Relaxed structures from a DFT study of atomic S adsorbed on amorphous HfO2 with 6.7 OH per nm²

They can include metastable forms and reference structures, such as a clean host or a free molecule. Learned potentials proposed many of the starting structures, and made any amorphous part.

A slab (H14Hf28O63S), relaxed in r2SCAN+rVV10 with the first 49 atoms held:
106
Lattice="11.0452 0 0 -0.3012 10.8186 0 0 0 30" pbc="T T F"
H 3.936 6.808 5
O 4.146 7.473 5.655
H 0.503 1.544 6.021
H 2.618 3.776 6.006
O 1.034 0.885 6.479
O 1.971 3.436 6.627
H 6.892 8.544 6.691
O 1.544 9.102 6.869
O 9.528 8.735 7.066
Hf 3.057 7.979 7.209
H 4.377 10.627 7.22
O 2.018 6.307 7.3
O 4.565 9.685 7.311
O 6.901 8.257 7.61
Hf -0.088 9.996 7.559
O 10.165 4.413 7.75
Hf 2.333 1.742 7.914
O 4.261 1.958 7.916
Hf 1.026 4.792 7.981
H 6.879 6.044 7.958
O 9.872 0.572 8.287
O 6.962 5.309 8.578
O 7.571 2.533 8.751
Hf 8.725 8.243 8.782
O 1.72 0.124 8.932
Hf 5.617 9.168 9.042
O 1.548 3.061 9.13
Hf 8.717 4.309 9.109
O 3.958 7.954 9.117
Hf 5.618 2.347 9.356
O 9.403 6.454 9.389
O 10.53 9.066 9.431
O 5.564 0.263 9.567
Hf 8.797 1.012 9.78
O 7.66 9.826 9.836
O 0.983 5.385 9.872
O 5.046 4.194 9.951
O 6.887 7.56 9.973
O 9.74 2.813 10.215
Hf 6.206 5.764 10.69
O 1.466 8.172 10.661
Hf 0.733 10.249 10.7
Hf -0.152 6.857 10.828
Hf 0.517 3.438 10.92
O 7.726 4.499 10.956
O 4.279 2.079 11.061
O 6.846 1.814 11.203
Hf 3.387 7.977 11.179
O 5.192 9.052 11.168
O 9.947 0.165 11.262
O 0.974 1.476 11.34
O 4.18 6.116 11.335
O 2.798 10.173 11.541
O 10.296 5.038 11.585
Hf 5.156 0.302 11.663
Hf 7.385 8.726 11.747
Hf 4.024 3.998 11.762
O 9.402 8.098 11.803
O 2.089 3.871 12.173
O 6.764 6.87 12.448
O 6.686 10.453 12.523
Hf 7.468 3.095 12.611
O 5.769 4.245 12.61
O 0.45 9.905 12.728
O 0.39 6.862 12.909
Hf 10.77 1.06 12.988
O -0.081 3.155 13.219
O 3.021 8.127 13.247
O 8.848 1.722 13.294
O 4.368 0.241 13.523
Hf 10.246 5.138 13.567
O 8.278 4.719 13.771
Hf 10.162 8.592 13.761
Hf 2.25 10.121 13.762
H 5.795 4.87 13.889
O 7.915 8.712 13.88
O 3.222 5.225 14.011
O 1.538 1.232 14.08
O 6.518 1.866 14.051
Hf 7.91 0.131 14.224
Hf 1.874 3.311 14.176
O 3.886 2.866 14.349
Hf 7.451 6.634 14.292
Hf 1.922 6.82 14.36
O 9.624 10.496 14.374
O 9.464 6.813 14.622
O 0.76 5.05 14.808
O 5.888 5.341 14.806
O 0.97 8.608 14.862
Hf 4.969 1.325 15.164
O 5.907 10.282 15.39
O 3.058 10.727 15.717
Hf 4.175 4.724 15.775
H 6.214 8.506 15.938
O 6.523 7.577 16.023
O 2.932 6.49 16.167
O 2.349 3.648 16.263
H 2.425 10.816 16.435
O 5.024 2.933 16.61
H 1.665 4.23 16.612
H 5.896 7.011 16.581
S 7.04 0.305 16.671
H 3.112 6.98 16.972
H 5.672 2.889 17.314
O 5.06 5.791 17.338
H 5.699 5.382 17.925

A slab (H14Hf28O63S), relaxed in r2SCAN+rVV10 with the first 49 atoms held:
106
Lattice="11.0452 0 0 -0.3012 10.8186 0 0 0 30" pbc="T T F"
H 3.936 6.808 5
O 4.146 7.473 5.655
H 0.503 1.544 6.021
H 2.618 3.776 6.006
O 1.034 0.885 6.479
O 1.971 3.436 6.627
H 6.892 8.544 6.691
O 1.544 9.102 6.869
O 9.528 8.735 7.066
Hf 3.057 7.979 7.209
H 4.377 10.627 7.22
O 2.018 6.307 7.3
O 4.565 9.685 7.311
O 6.901 8.257 7.61
Hf -0.088 9.996 7.559
O 10.165 4.413 7.75
Hf 2.333 1.742 7.914
O 4.261 1.958 7.916
Hf 1.026 4.792 7.981
H 6.879 6.044 7.958
O 9.872 0.572 8.287
O 6.962 5.309 8.578
O 7.571 2.533 8.751
Hf 8.725 8.243 8.782
O 1.72 0.124 8.932
Hf 5.617 9.168 9.042
O 1.548 3.061 9.13
Hf 8.717 4.309 9.109
O 3.958 7.954 9.117
Hf 5.618 2.347 9.356
O 9.403 6.454 9.389
O 10.53 9.066 9.431
O 5.564 0.263 9.567
Hf 8.797 1.012 9.78
O 7.66 9.826 9.836
O 0.983 5.385 9.872
O 5.046 4.194 9.951
O 6.887 7.56 9.973
O 9.74 2.813 10.215
Hf 6.206 5.764 10.69
O 1.466 8.172 10.661
Hf 0.733 10.249 10.7
Hf -0.152 6.857 10.828
Hf 0.517 3.438 10.92
O 7.726 4.499 10.956
O 4.279 2.079 11.061
O 6.846 1.814 11.203
Hf 3.387 7.977 11.179
O 5.192 9.052 11.168
O 10.014 0.134 11.245
O 1.004 1.474 11.339
O 4.168 6.111 11.319
Hf 5.166 0.313 11.616
O 10.322 5.053 11.618
O 2.819 10.214 11.553
O 9.339 8.064 11.721
Hf 7.33 8.7 11.728
Hf 4.032 3.998 11.756
O 2.096 3.896 12.158
O 6.683 6.883 12.455
O 6.691 10.485 12.462
Hf 7.511 3.139 12.597
O 5.777 4.248 12.592
O 0.491 9.846 12.829
Hf 10.821 1.054 12.991
O 0.351 6.952 12.98
O 8.889 1.722 13.168
O -0.054 3.146 13.22
O 2.986 8.13 13.202
O 4.504 0.265 13.524
Hf 10.218 5.174 13.604
Hf 9.978 8.59 13.682
O 8.277 4.663 13.806
O 7.877 8.774 13.803
Hf 2.368 10.213 13.75
H 5.771 4.784 13.927
Hf 7.907 0.178 14.111
O 1.613 1.242 14.058
O 6.651 1.939 14.123
O 3.169 5.241 14.068
Hf 1.87 3.364 14.165
O 3.934 2.925 14.304
Hf 7.322 6.647 14.358
Hf 1.958 6.83 14.43
O 9.589 10.537 14.354
O 9.323 6.815 14.56
O 0.734 5.026 14.819
O 5.862 5.233 14.848
Hf 5 1.439 15.12
O 1.795 8.847 15.308
O 3.544 0.078 15.727
O 6.278 10.757 15.705
Hf 4.178 4.691 15.861
O 6.547 7.643 15.904
S 0.31 8.234 15.863
H 6.149 9.833 15.989
O 2.989 6.422 16.229
O 2.356 3.577 16.261
H 5.994 7.151 16.532
H 2.698 10.738 16.5
O 5.076 2.849 16.67
H 1.679 4.135 16.661
H 3.136 6.939 17.024
O 4.987 5.545 17.512
H 5.367 2.84 17.582
H 5.773 5.213 17.95
